Relaxed structures from a DFT study of an adlayer of NH2 on Si/Ti-terminated C54-TiSi2(131) (axes a < b < c)

They can include metastable forms and reference structures, such as a clean host or a free molecule. Learned potentials proposed many of the starting structures, and made any amorphous part.

A slab (H12N6Si48Ti24), relaxed in rev-vdW-DF2 with the first 36 atoms held:
90
Lattice="11.2998 0 0 -0.3276 9.7828 0 0 0 25" pbc="T T F"
Ti 2.534 0.134 6.02
Si -0.004 1.211 6
Si 8.731 2.317 6.04
Ti 6.192 3.394 6.02
Si 3.653 4.472 6
Si 1.088 5.578 6.04
Ti 9.849 6.655 6.02
Si 7.311 7.733 6
Si 4.746 8.839 6.04
Si 6.667 0.95 6.575
Si 4.103 2.057 6.615
Ti 1.564 3.134 6.596
Si 10.325 4.211 6.575
Si 7.76 5.317 6.615
Ti 5.221 6.395 6.596
Si 2.682 7.472 6.575
Si 0.117 8.578 6.615
Ti 8.879 9.656 6.596
Si 4.083 0.167 8.302
Si 1.518 1.274 8.342
Ti 10.279 2.351 8.322
Si 7.74 3.428 8.302
Si 5.175 4.535 8.342
Ti 2.636 5.612 8.322
Si 0.098 6.689 8.302
Si 8.832 7.796 8.342
Ti 6.294 8.873 8.322
Si 8.189 1.013 8.918
Ti 5.651 2.09 8.898
Si 3.112 3.168 8.878
Si 0.547 4.274 8.918
Ti 9.308 5.351 8.898
Si 6.769 6.428 8.878
Si 4.204 7.535 8.918
Ti 1.666 8.612 8.898
Si 10.427 9.69 8.878
Ti 3.049 1.321 10.626
Si 0.523 2.412 10.621
Ti 6.706 4.582 10.627
Si 4.181 5.673 10.621
Ti 10.363 7.843 10.627
Si 7.838 8.934 10.621
Si 5.606 0.242 10.669
Si 9.264 3.503 10.669
Si 1.621 6.764 10.669
Ti 9.767 1.028 11.189
Si 7.202 2.139 11.205
Ti 2.124 4.289 11.189
Si 10.86 5.4 11.205
Ti 5.782 7.55 11.189
Si 3.217 8.661 11.205
Si 4.61 3.26 11.282
Si 8.267 6.521 11.282
Si 0.624 9.781 11.282
Si 4.515 1.274 12.773
Si 8.172 4.536 12.773
Si 0.53 7.797 12.773
Ti 7.136 0.422 13.047
Si 2.006 2.469 12.971
Ti 10.793 3.683 13.047
Si 5.664 5.73 12.972
Ti 3.15 6.944 13.047
Si 9.321 8.991 12.972
Si 11.25 1.185 13.443
Si 8.859 2.175 13.442
Si 3.607 4.446 13.442
Si 1.216 5.436 13.442
Si 7.265 7.706 13.443
Si 4.874 8.697 13.442
Ti 6.168 3.139 13.597
Ti 9.825 6.401 13.597
Ti 2.182 9.661 13.597
N 0.75 0.442 14.916
N 6.464 1.502 14.908
N 4.407 3.702 14.914
N 10.121 4.763 14.908
N 8.065 6.965 14.916
N 2.479 8.024 14.908
H 3.913 2.906 15.331
H 7.571 6.17 15.337
H -0.072 9.429 15.334
H 5.648 1.109 15.394
H 9.305 4.37 15.393
H 1.663 7.63 15.393
H 0.966 1.139 15.639
H 7.23 1.553 15.585
H 4.623 4.397 15.639
H 10.887 4.814 15.586
H 8.281 7.661 15.639
H 3.245 8.075 15.585

A slab (H12N6Si48Ti24), relaxed in rev-vdW-DF2 with the first 36 atoms held:
90
Lattice="11.2998 0 0 -0.3276 9.7828 0 0 0 25" pbc="T T F"
Ti 2.534 0.134 6.02
Si -0.004 1.211 6
Si 8.731 2.317 6.04
Ti 6.192 3.394 6.02
Si 3.653 4.472 6
Si 1.088 5.578 6.04
Ti 9.849 6.655 6.02
Si 7.311 7.733 6
Si 4.746 8.839 6.04
Si 6.667 0.95 6.575
Si 4.103 2.057 6.615
Ti 1.564 3.134 6.596
Si 10.325 4.211 6.575
Si 7.76 5.317 6.615
Ti 5.221 6.395 6.596
Si 2.682 7.472 6.575
Si 0.117 8.578 6.615
Ti 8.879 9.656 6.596
Si 4.083 0.167 8.302
Si 1.518 1.274 8.342
Ti 10.279 2.351 8.322
Si 7.74 3.428 8.302
Si 5.175 4.535 8.342
Ti 2.636 5.612 8.322
Si 0.098 6.689 8.302
Si 8.832 7.796 8.342
Ti 6.294 8.873 8.322
Si 8.189 1.013 8.918
Ti 5.651 2.09 8.898
Si 3.112 3.168 8.878
Si 0.547 4.274 8.918
Ti 9.308 5.351 8.898
Si 6.769 6.428 8.878
Si 4.204 7.535 8.918
Ti 1.666 8.612 8.898
Si 10.427 9.69 8.878
Si 5.607 0.217 10.634
Ti 3.064 1.296 10.58
Si 0.545 2.43 10.622
Si 4.154 5.651 10.613
Si 9.228 3.519 10.676
Ti 6.702 4.601 10.668
Si 1.588 6.775 10.69
Ti 10.357 7.84 10.662
Si 7.833 8.938 10.652
Si 0.645 9.777 11.138
Si 7.148 2.121 11.151
Si 10.828 5.388 11.188
Ti 5.749 7.55 11.192
Si 3.222 8.64 11.211
Ti 9.743 1.082 11.267
Si 4.6 3.227 11.251
Si 8.243 6.556 11.305
Ti 2.072 4.347 11.425
Si 4.551 1.224 12.718
Si 0.6 7.854 12.833
Si 2.103 2.357 12.923
Ti 10.855 3.534 12.935
Si 8.24 4.595 12.861
Ti 7.066 0.374 13.022
Ti 3.137 6.778 12.954
Si 9.234 9.007 12.98
Si 5.753 5.773 13.051
Si 0.119 0.861 13.244
Si 3.831 4.323 13.345
Si 8.729 2.293 13.367
Ti 9.773 6.571 13.504
Si 4.764 8.572 13.497
Ti 6.186 3.099 13.573
Si 7.212 7.693 13.639
Si 0.892 5.566 13.662
Ti 2.217 9.744 13.658
N 9.78 2.738 14.817
N 6.543 1.478 14.907
N 4.417 3.638 14.928
N 2.131 6.209 14.883
N 8.269 6.968 15.039
H 3.924 2.833 15.33
H 5.735 1.104 15.419
H 10.222 1.998 15.369
H 9.406 3.461 15.438
H 1.845 7.053 15.396
H 2.546 5.537 15.532
H 7.807 6.187 15.515
H 7.324 1.513 15.569
N 2.279 9.62 15.612
H 4.683 4.314 15.652
H 8.506 7.696 15.724
H 3.03 9.19 16.156
H 1.948 0.282 16.254

A slab (H16N8Si48Ti24), relaxed in rev-vdW-DF2 with the first 36 atoms held:
96
Lattice="11.2998 0 0 -0.3276 9.7828 0 0 0 25" pbc="T T F"
Ti 2.534 0.134 6.02
Si -0.004 1.211 6
Si 8.731 2.317 6.04
Ti 6.192 3.394 6.02
Si 3.653 4.472 6
Si 1.088 5.578 6.04
Ti 9.849 6.655 6.02
Si 7.311 7.733 6
Si 4.746 8.839 6.04
Si 6.667 0.95 6.575
Si 4.103 2.057 6.615
Ti 1.564 3.134 6.596
Si 10.325 4.211 6.575
Si 7.76 5.317 6.615
Ti 5.221 6.395 6.596
Si 2.682 7.472 6.575
Si 0.117 8.578 6.615
Ti 8.879 9.656 6.596
Si 4.083 0.167 8.302
Si 1.518 1.274 8.342
Ti 10.279 2.351 8.322
Si 7.74 3.428 8.302
Si 5.175 4.535 8.342
Ti 2.636 5.612 8.322
Si 0.098 6.689 8.302
Si 8.832 7.796 8.342
Ti 6.294 8.873 8.322
Si 8.189 1.013 8.918
Ti 5.651 2.09 8.898
Si 3.112 3.168 8.878
Si 0.547 4.274 8.918
Ti 9.308 5.351 8.898
Si 6.769 6.428 8.878
Si 4.204 7.535 8.918
Ti 1.666 8.612 8.898
Si 10.427 9.69 8.878
Ti 3.062 1.316 10.585
Si 0.514 2.407 10.623
Si 4.178 5.676 10.623
Ti 10.384 7.811 10.612
Si 5.575 0.222 10.655
Si 9.22 3.521 10.707
Ti 6.709 4.604 10.681
Si 1.623 6.74 10.653
Si 7.852 8.957 10.654
Si 8.313 6.502 11.128
Si 7.119 2.114 11.168
Si 4.587 3.286 11.248
Si 10.854 5.349 11.208
Ti 5.779 7.571 11.224
Si 3.189 8.646 11.155
Si 0.634 9.768 11.192
Ti 9.739 1.085 11.338
Ti 2.1 4.296 11.276
Si 4.487 1.355 12.773
Si 0.548 7.843 12.764
Si 9.392 8.913 12.846
Si 2.123 2.372 12.88
Si 8.193 4.724 12.921
Ti 10.865 3.54 13.027
Si 5.687 5.758 12.993
Ti 3.136 6.923 12.979
Ti 7.11 0.378 13.154
Si 4.695 8.846 13.244
Si 0.168 1.037 13.328
Si 8.658 2.413 13.306
Si 3.682 4.453 13.416
Si 1.106 5.514 13.396
Si 7.358 7.537 13.401
Ti 6.138 3.19 13.546
Ti 9.81 6.586 13.585
Ti 2.185 9.624 13.57
N 9.606 2.724 14.822
N 0.648 4.469 14.8
N 6.57 1.656 14.928
N 4.386 3.715 14.936
N 2.521 7.954 14.887
N 7.143 8.593 14.871
N 0.756 0.434 14.953
H 3.919 2.895 15.338
H 1.374 3.921 15.271
H 10.008 1.969 15.382
H 9.31 3.501 15.42
H 1.716 7.57 15.398
H 8 8.595 15.437
H -0.055 9.415 15.369
H 5.785 1.272 15.467
H 0.004 4.923 15.462
H 3.3 8.011 15.549
H 6.32 8.485 15.468
H 7.363 1.73 15.574
N 9.812 6.49 15.579
H 0.981 1.139 15.665
H 4.626 4.395 15.667
H 8.985 6.154 16.081
H 10.377 7.024 16.245

A slab (H16N8Si48Ti24), relaxed in rev-vdW-DF2 with the first 36 atoms held:
96
Lattice="11.2998 0 0 -0.3276 9.7828 0 0 0 25" pbc="T T F"
Ti 2.534 0.134 6.02
Si -0.004 1.211 6
Si 8.731 2.317 6.04
Ti 6.192 3.394 6.02
Si 3.653 4.472 6
Si 1.088 5.578 6.04
Ti 9.849 6.655 6.02
Si 7.311 7.733 6
Si 4.746 8.839 6.04
Si 6.667 0.95 6.575
Si 4.103 2.057 6.615
Ti 1.564 3.134 6.596
Si 10.325 4.211 6.575
Si 7.76 5.317 6.615
Ti 5.221 6.395 6.596
Si 2.682 7.472 6.575
Si 0.117 8.578 6.615
Ti 8.879 9.656 6.596
Si 4.083 0.167 8.302
Si 1.518 1.274 8.342
Ti 10.279 2.351 8.322
Si 7.74 3.428 8.302
Si 5.175 4.535 8.342
Ti 2.636 5.612 8.322
Si 0.098 6.689 8.302
Si 8.832 7.796 8.342
Ti 6.294 8.873 8.322
Si 8.189 1.013 8.918
Ti 5.651 2.09 8.898
Si 3.112 3.168 8.878
Si 0.547 4.274 8.918
Ti 9.308 5.351 8.898
Si 6.769 6.428 8.878
Si 4.204 7.535 8.918
Ti 1.666 8.612 8.898
Si 10.427 9.69 8.878
Si 5.572 0.232 10.629
Ti 3.056 1.292 10.606
Ti 6.695 4.562 10.594
Si 4.183 5.668 10.615
Si 7.838 8.93 10.608
Si 0.505 2.424 10.672
Si 9.246 3.486 10.672
Si 1.579 6.766 10.676
Ti 10.37 7.852 10.658
Si 7.152 2.117 11.17
Si 4.596 3.236 11.229
Si 10.806 5.371 11.209
Si 8.25 6.515 11.189
Si 3.204 8.629 11.173
Si 0.654 9.761 11.152
Ti 9.719 1.056 11.384
Ti 2.078 4.348 11.357
Ti 5.744 7.615 11.353
Si 8.146 4.574 12.73
Si 4.605 1.285 12.78
Ti 7.122 0.231 12.857
Si 2.111 2.354 12.861
Si 5.725 5.681 12.945
Ti 3.187 6.805 12.936
Si 0.575 7.886 12.856
Si 9.418 8.941 13.025
Ti 10.712 3.622 13.176
Si 3.786 4.286 13.348
Si 7.453 7.557 13.322
Si 0.097 0.991 13.469
Ti 6.117 3.236 13.521
Si 1.056 5.586 13.465
Si 8.444 2.325 13.55
Ti 9.811 6.386 13.583
Si 4.643 8.764 13.562
Ti 2.197 9.767 13.598
N 11.099 2.09 14.896
N 2.112 6.177 14.866
N 8.032 6.973 14.948
N 5.826 9.456 14.865
N 4.38 3.682 14.979
N 10.132 4.883 14.995
N 7.572 2.599 15.186
H 5.643 0.368 15.424
H 3.903 2.865 15.375
H 7.526 6.203 15.398
H 1.77 7.002 15.372
H 10.289 1.962 15.509
H 0.64 2.245 15.46
H 2.531 5.508 15.513
H 6.232 8.763 15.5
H 9.323 4.599 15.561
H 10.934 4.901 15.632
H 8.332 7.679 15.629
N 2.139 9.675 15.573
H 7.327 1.744 15.694
H 4.596 4.375 15.703
H 7.881 3.31 15.86
H 2.808 9.147 16.138
H 1.778 0.307 16.205

A slab (H16N8Si48Ti24), relaxed in rev-vdW-DF2 with the first 36 atoms held:
96
Lattice="11.2998 0 0 -0.3276 9.7828 0 0 0 25" pbc="T T F"
Ti 2.534 0.134 6.02
Si -0.004 1.211 6
Si 8.731 2.317 6.04
Ti 6.192 3.394 6.02
Si 3.653 4.472 6
Si 1.088 5.578 6.04
Ti 9.849 6.655 6.02
Si 7.311 7.733 6
Si 4.746 8.839 6.04
Si 6.667 0.95 6.575
Si 4.103 2.057 6.615
Ti 1.564 3.134 6.596
Si 10.325 4.211 6.575
Si 7.76 5.317 6.615
Ti 5.221 6.395 6.596
Si 2.682 7.472 6.575
Si 0.117 8.578 6.615
Ti 8.879 9.656 6.596
Si 4.083 0.167 8.302
Si 1.518 1.274 8.342
Ti 10.279 2.351 8.322
Si 7.74 3.428 8.302
Si 5.175 4.535 8.342
Ti 2.636 5.612 8.322
Si 0.098 6.689 8.302
Si 8.832 7.796 8.342
Ti 6.294 8.873 8.322
Si 8.189 1.013 8.918
Ti 5.651 2.09 8.898
Si 3.112 3.168 8.878
Si 0.547 4.274 8.918
Ti 9.308 5.351 8.898
Si 6.769 6.428 8.878
Si 4.204 7.535 8.918
Ti 1.666 8.612 8.898
Si 10.427 9.69 8.878
Si 5.548 0.18 10.622
Ti 3.059 1.299 10.587
Si 0.55 2.422 10.613
Si 9.308 3.517 10.621
Si 4.169 5.657 10.618
Ti 10.382 7.863 10.645
Ti 6.724 4.588 10.737
Si 1.575 6.759 10.682
Si 7.843 8.923 10.652
Si 7.028 2.043 11.095
Ti 9.768 1.058 11.232
Si 4.585 3.246 11.222
Si 10.819 5.403 11.21
Si 8.322 6.501 11.161
Si 3.201 8.617 11.158
Si 0.663 9.774 11.152
Ti 5.763 7.563 11.27
Ti 2.07 4.344 11.396
Si 4.481 1.344 12.79
Si 8.52 2.518 12.848
Si 0.638 7.866 12.788
Si 2.029 2.324 12.855
Ti 10.838 3.538 12.948
Ti 3.13 6.763 12.945
Si 9.353 8.963 12.895
Si 5.67 5.738 13.001
Ti 7.095 0.306 13.169
Si 4.54 8.753 13.298
Si 0.027 0.96 13.441
Si 3.761 4.261 13.354
Si 7.373 7.438 13.432
Si 8.17 4.79 13.471
Ti 6.129 3.134 13.633
Si 0.954 5.515 13.617
Ti 9.881 6.601 13.617
Ti 2.164 9.753 13.636
N 10.838 2.157 14.776
N 6.467 1.464 14.895
N 2.138 6.19 14.874
N 7.022 8.511 14.86
N 4.289 3.679 14.984
N 7.415 4.253 15.093
H 9.956 1.973 15.265
H 5.66 1.052 15.378
H 3.822 2.86 15.388
H 1.764 6.998 15.387
H 6.173 8.351 15.413
H 0.273 2.328 15.468
H 2.578 5.536 15.525
N 10.066 6.902 15.549
H 7.834 8.57 15.483
H 7.207 1.554 15.603
H 7.055 5.055 15.621
N 2.056 9.671 15.601
H 8.036 3.712 15.707
H 4.553 4.36 15.703
H 10.223 7.801 16.01
H 1.665 0.257 16.227
H 10.3 6.156 16.21
H 2.791 9.246 16.172

A slab (H16N8Si48Ti24), relaxed in rev-vdW-DF2 with the first 36 atoms held:
96
Lattice="11.2998 0 0 -0.3276 9.7828 0 0 0 25" pbc="T T F"
Ti 2.534 0.134 6.02
Si -0.004 1.211 6
Si 8.731 2.317 6.04
Ti 6.192 3.394 6.02
Si 3.653 4.472 6
Si 1.088 5.578 6.04
Ti 9.849 6.655 6.02
Si 7.311 7.733 6
Si 4.746 8.839 6.04
Si 6.667 0.95 6.575
Si 4.103 2.057 6.615
Ti 1.564 3.134 6.596
Si 10.325 4.211 6.575
Si 7.76 5.317 6.615
Ti 5.221 6.395 6.596
Si 2.682 7.472 6.575
Si 0.117 8.578 6.615
Ti 8.879 9.656 6.596
Si 4.083 0.167 8.302
Si 1.518 1.274 8.342
Ti 10.279 2.351 8.322
Si 7.74 3.428 8.302
Si 5.175 4.535 8.342
Ti 2.636 5.612 8.322
Si 0.098 6.689 8.302
Si 8.832 7.796 8.342
Ti 6.294 8.873 8.322
Si 8.189 1.013 8.918
Ti 5.651 2.09 8.898
Si 3.112 3.168 8.878
Si 0.547 4.274 8.918
Ti 9.308 5.351 8.898
Si 6.769 6.428 8.878
Si 4.204 7.535 8.918
Ti 1.666 8.612 8.898
Si 10.427 9.69 8.878
Ti 3.064 1.287 10.602
Ti 6.702 4.585 10.608
Si 4.186 5.648 10.596
Si 7.812 8.937 10.63
Si 5.598 0.209 10.658
Si 0.542 2.439 10.659
Si 9.251 3.496 10.673
Si 1.569 6.77 10.663
Ti 10.354 7.863 10.662
Si 7.141 2.117 11.123
Si 0.664 9.764 11.134
Ti 9.772 1.037 11.226
Si 4.604 3.227 11.244
Si 10.793 5.391 11.233
Si 8.241 6.544 11.243
Si 3.212 8.619 11.162
Ti 5.734 7.566 11.348
Ti 2.086 4.37 11.382
Si 4.564 1.204 12.755
Si 8.094 4.681 12.817
Si 0.558 7.908 12.837
Si 2.104 2.349 12.854
Ti 3.204 6.793 12.878
Ti 7.101 0.416 12.973
Si 5.72 5.664 12.963
Si 9.38 8.994 12.987
Si 8.662 2.385 13.1
Ti 10.792 3.668 13.202
Si 3.79 4.283 13.349
Si 0.054 1.003 13.412
Si 7.345 7.739 13.421
Si 1.073 5.658 13.518
Ti 6.159 3.099 13.555
Ti 9.8 6.43 13.607
Ti 2.158 9.764 13.586
Si 4.706 8.682 13.749
N 6.607 1.469 14.882
N 11.085 2.064 14.872
N 4.385 3.637 14.947
N 2.187 6.277 14.866
N 8.045 7.022 14.948
N 10.079 4.859 14.984
H 1.882 7.135 15.348
H 3.899 2.829 15.352
H 7.547 6.24 15.385
H 5.848 1.078 15.455
H 7.416 1.591 15.501
H 10.253 1.964 15.458
H 0.625 2.111 15.459
H 9.243 4.492 15.458
H 2.571 5.606 15.536
N 4.942 8.528 15.525
N 2.023 9.627 15.544
H 4.646 4.316 15.671
H 10.821 4.908 15.69
H 8.321 7.716 15.653
H 5.888 8.564 15.908
H 4.412 7.775 15.967
H 2.865 9.5 16.114
H 1.213 9.768 16.151

A slab (H20N10Si48Ti24), relaxed in rev-vdW-DF2 with the first 36 atoms held:
102
Lattice="11.2998 0 0 -0.3276 9.7828 0 0 0 25" pbc="T T F"
Ti 2.534 0.134 6.02
Si -0.004 1.211 6
Si 8.731 2.317 6.04
Ti 6.192 3.394 6.02
Si 3.653 4.472 6
Si 1.088 5.578 6.04
Ti 9.849 6.655 6.02
Si 7.311 7.733 6
Si 4.746 8.839 6.04
Si 6.667 0.95 6.575
Si 4.103 2.057 6.615
Ti 1.564 3.134 6.596
Si 10.325 4.211 6.575
Si 7.76 5.317 6.615
Ti 5.221 6.395 6.596
Si 2.682 7.472 6.575
Si 0.117 8.578 6.615
Ti 8.879 9.656 6.596
Si 4.083 0.167 8.302
Si 1.518 1.274 8.342
Ti 10.279 2.351 8.322
Si 7.74 3.428 8.302
Si 5.175 4.535 8.342
Ti 2.636 5.612 8.322
Si 0.098 6.689 8.302
Si 8.832 7.796 8.342
Ti 6.294 8.873 8.322
Si 8.189 1.013 8.918
Ti 5.651 2.09 8.898
Si 3.112 3.168 8.878
Si 0.547 4.274 8.918
Ti 9.308 5.351 8.898
Si 6.769 6.428 8.878
Si 4.204 7.535 8.918
Ti 1.666 8.612 8.898
Si 10.427 9.69 8.878
Ti 3.083 1.298 10.596
Si 0.525 2.41 10.593
Ti 6.728 4.553 10.633
Si 4.181 5.643 10.586
Ti 10.386 7.822 10.592
Si 7.81 8.909 10.608
Si 5.581 0.253 10.688
Si 9.233 3.512 10.686
Si 1.584 6.766 10.666
Si 3.161 8.644 11.15
Si 0.951 0.002 11.236
Ti 9.734 1.04 11.238
Si 7.164 2.113 11.238
Si 4.615 3.238 11.241
Si 10.821 5.402 11.215
Si 8.28 6.493 11.236
Ti 5.72 7.584 11.346
Ti 2.052 4.349 11.379
Si 2.071 2.323 12.824
Si 0.6 7.871 12.773
Si 9.387 8.9 12.79
Si 4.57 1.343 12.861
Ti 10.857 3.567 12.9
Si 8.313 4.597 12.903
Si 5.681 5.651 12.889
Ti 3.179 6.781 12.87
Ti 7.154 0.263 13.037
Si -0.013 1.112 13.331
Si 3.711 4.288 13.328
Si 7.407 7.557 13.309
Si 8.733 2.235 13.376
Si 4.581 8.808 13.449
Ti 6.177 3.317 13.692
Ti 9.849 6.593 13.73
Ti 2.141 9.752 13.729
Si 1.004 5.589 13.752
N 8.396 1.106 14.755
N 0.498 4.15 14.821
N 5.654 9.278 14.849
N 0.473 0.446 14.917
N 2.26 6.397 14.85
N 7.859 6.954 14.938
N 4.194 3.718 14.964
H 9.15 0.534 15.147
H 1.21 3.523 15.215
H -0.255 9.338 15.238
H 3.763 2.869 15.34
H 7.416 6.096 15.287
H 2.092 7.335 15.257
H 5.633 0.267 15.425
H 6.098 8.568 15.435
H 7.819 1.544 15.485
H 2.704 5.79 15.543
N 6.887 3.471 15.58
H -0.107 4.523 15.563
N 10.476 6.784 15.642
H 0.619 1.102 15.691
H 4.431 4.396 15.694
H 8.08 7.617 15.687
N 2.6 9.383 15.652
H 7.851 3.658 15.872
H 0.12 6.88 16.022
H 3.489 9.062 16.041
H 6.292 3.581 16.406
H 9.828 6.793 16.436
H 1.985 9.615 16.436

A slab (H20N10Si48Ti24), relaxed in rev-vdW-DF2 with the first 36 atoms held:
102
Lattice="11.2998 0 0 -0.3276 9.7828 0 0 0 25" pbc="T T F"
Ti 2.534 0.134 6.02
Si -0.004 1.211 6
Si 8.731 2.317 6.04
Ti 6.192 3.394 6.02
Si 3.653 4.472 6
Si 1.088 5.578 6.04
Ti 9.849 6.655 6.02
Si 7.311 7.733 6
Si 4.746 8.839 6.04
Si 6.667 0.95 6.575
Si 4.103 2.057 6.615
Ti 1.564 3.134 6.596
Si 10.325 4.211 6.575
Si 7.76 5.317 6.615
Ti 5.221 6.395 6.596
Si 2.682 7.472 6.575
Si 0.117 8.578 6.615
Ti 8.879 9.656 6.596
Si 4.083 0.167 8.302
Si 1.518 1.274 8.342
Ti 10.279 2.351 8.322
Si 7.74 3.428 8.302
Si 5.175 4.535 8.342
Ti 2.636 5.612 8.322
Si 0.098 6.689 8.302
Si 8.832 7.796 8.342
Ti 6.294 8.873 8.322
Si 8.189 1.013 8.918
Ti 5.651 2.09 8.898
Si 3.112 3.168 8.878
Si 0.547 4.274 8.918
Ti 9.308 5.351 8.898
Si 6.769 6.428 8.878
Si 4.204 7.535 8.918
Ti 1.666 8.612 8.898
Si 10.427 9.69 8.878
Ti 3.084 1.296 10.597
Si 0.517 2.381 10.571
Ti 6.745 4.551 10.618
Si 4.176 5.662 10.592
Ti 10.395 7.822 10.598
Si 7.806 8.901 10.598
Si 5.596 0.256 10.701
Si 9.243 3.513 10.683
Si 1.592 6.78 10.687
Ti 9.732 1.038 11.243
Si 7.18 2.124 11.238
Ti 2.07 4.305 11.238
Si 10.837 5.412 11.192
Si 3.185 8.66 11.213
Si 4.612 3.262 11.256
Si 8.274 6.51 11.271
Si 0.63 9.772 11.264
Ti 5.7 7.603 11.392
Si 4.593 1.348 12.792
Si 2.065 2.375 12.78
Si 5.695 5.595 12.816
Si 9.364 8.891 12.771
Ti 10.87 3.581 12.861
Si 8.322 4.597 12.905
Ti 3.193 6.795 12.898
Si 0.673 7.851 12.871
Ti 7.193 0.3 13.033
Si -0.01 1.145 13.324
Si 8.772 2.252 13.404
Si 3.627 4.362 13.382
Si 1.115 5.477 13.435
Si 7.364 7.58 13.363
Ti 2.491 0.076 13.721
Ti 6.179 3.31 13.688
Ti 9.847 6.598 13.676
Si 4.596 8.806 13.74
N 0.568 4.293 14.747
N 8.493 1.11 14.777
N 4.107 7.362 14.817
N 0.467 0.42 14.889
N 4.186 3.631 14.932
N 5.709 9.646 14.906
N 7.882 6.932 14.96
H 9.279 0.573 15.155
H 3.728 2.758 15.226
H 1.256 3.685 15.204
H 4.822 6.744 15.215
H -0.261 9.299 15.175
H 5.752 0.766 15.298
H 7.451 6.061 15.29
H 0.006 4.805 15.441
H 7.917 1.522 15.521
N 10.587 6.856 15.545
N 6.863 3.429 15.587
H 3.477 7.707 15.55
H 6.216 9.1 15.607
N 3.041 0.159 15.66
H 0.591 1.056 15.683
H 4.307 4.269 15.727
H 8.072 7.583 15.729
H 0.255 7.04 15.824
H 7.821 3.62 15.895
H 3.965 0.143 16.097
H 2.352 0.21 16.415
H 6.252 3.542 16.4
H 10.008 6.901 16.389

A slab (H20N10Si48Ti24), relaxed in rev-vdW-DF2 with the first 36 atoms held:
102
Lattice="11.2998 0 0 -0.3276 9.7828 0 0 0 25" pbc="T T F"
Ti 2.534 0.134 6.02
Si -0.004 1.211 6
Si 8.731 2.317 6.04
Ti 6.192 3.394 6.02
Si 3.653 4.472 6
Si 1.088 5.578 6.04
Ti 9.849 6.655 6.02
Si 7.311 7.733 6
Si 4.746 8.839 6.04
Si 6.667 0.95 6.575
Si 4.103 2.057 6.615
Ti 1.564 3.134 6.596
Si 10.325 4.211 6.575
Si 7.76 5.317 6.615
Ti 5.221 6.395 6.596
Si 2.682 7.472 6.575
Si 0.117 8.578 6.615
Ti 8.879 9.656 6.596
Si 4.083 0.167 8.302
Si 1.518 1.274 8.342
Ti 10.279 2.351 8.322
Si 7.74 3.428 8.302
Si 5.175 4.535 8.342
Ti 2.636 5.612 8.322
Si 0.098 6.689 8.302
Si 8.832 7.796 8.342
Ti 6.294 8.873 8.322
Si 8.189 1.013 8.918
Ti 5.651 2.09 8.898
Si 3.112 3.168 8.878
Si 0.547 4.274 8.918
Ti 9.308 5.351 8.898
Si 6.769 6.428 8.878
Si 4.204 7.535 8.918
Ti 1.666 8.612 8.898
Si 10.427 9.69 8.878
Si 5.567 0.233 10.644
Ti 3.071 1.293 10.577
Si 0.497 2.421 10.626
Ti 6.717 4.561 10.618
Si 4.184 5.654 10.595
Ti 10.377 7.805 10.621
Si 7.841 8.904 10.593
Si 9.231 3.523 10.691
Si 1.591 6.759 10.668
Si 7.139 2.115 11.155
Si 4.599 3.237 11.222
Si 8.278 6.478 11.231
Si 3.163 8.651 11.178
Si 0.623 9.764 11.19
Ti 9.706 1.069 11.344
Si 10.831 5.37 11.302
Ti 5.733 7.595 11.35
Ti 2.071 4.344 11.363
Si 4.554 1.313 12.802
Si 2.078 2.317 12.81
Si 0.584 7.878 12.789
Ti 7.147 0.24 12.865
Si 8.215 4.589 12.873
Si 5.702 5.635 12.919
Ti 3.209 6.809 12.89
Si 9.349 8.915 12.904
Ti 10.801 3.495 13.045
Si 0.077 1.006 13.304
Si 3.7 4.305 13.304
Si 7.396 7.544 13.305
Si 8.562 2.255 13.454
Si 4.649 8.824 13.516
Ti 6.129 3.196 13.733
Ti 2.174 9.747 13.742
Si 1.066 5.616 13.75
Ti 9.843 6.558 13.75
N 0.744 4.16 14.791
N 5.827 9.439 14.81
N 0.537 0.452 14.943
N 9.611 2.727 14.866
N 4.163 3.755 14.94
N 2.287 6.475 14.869
N 7.857 7.002 14.952
H 1.538 3.579 15.082
H 5.904 0.526 15.306
H 3.8 2.882 15.333
H 2.135 7.415 15.269
H -0.204 9.378 15.325
H 10.059 2.015 15.448
H 9.23 3.481 15.447
H 7.4 6.178 15.35
H 6.242 8.765 15.457
N 6.564 2.757 15.639
H 0.166 4.412 15.6
H 2.745 5.876 15.56
H 0.783 1.13 15.67
H 4.448 4.43 15.654
N 10.46 6.617 15.665
H 8.119 7.695 15.659
N 2.695 9.508 15.665
H 7.418 2.333 16.005
H 3.619 9.284 16.038
H 0.104 6.678 16.054
H 5.967 2.989 16.437
H 9.803 6.685 16.448
H 2.087 9.728 16.458
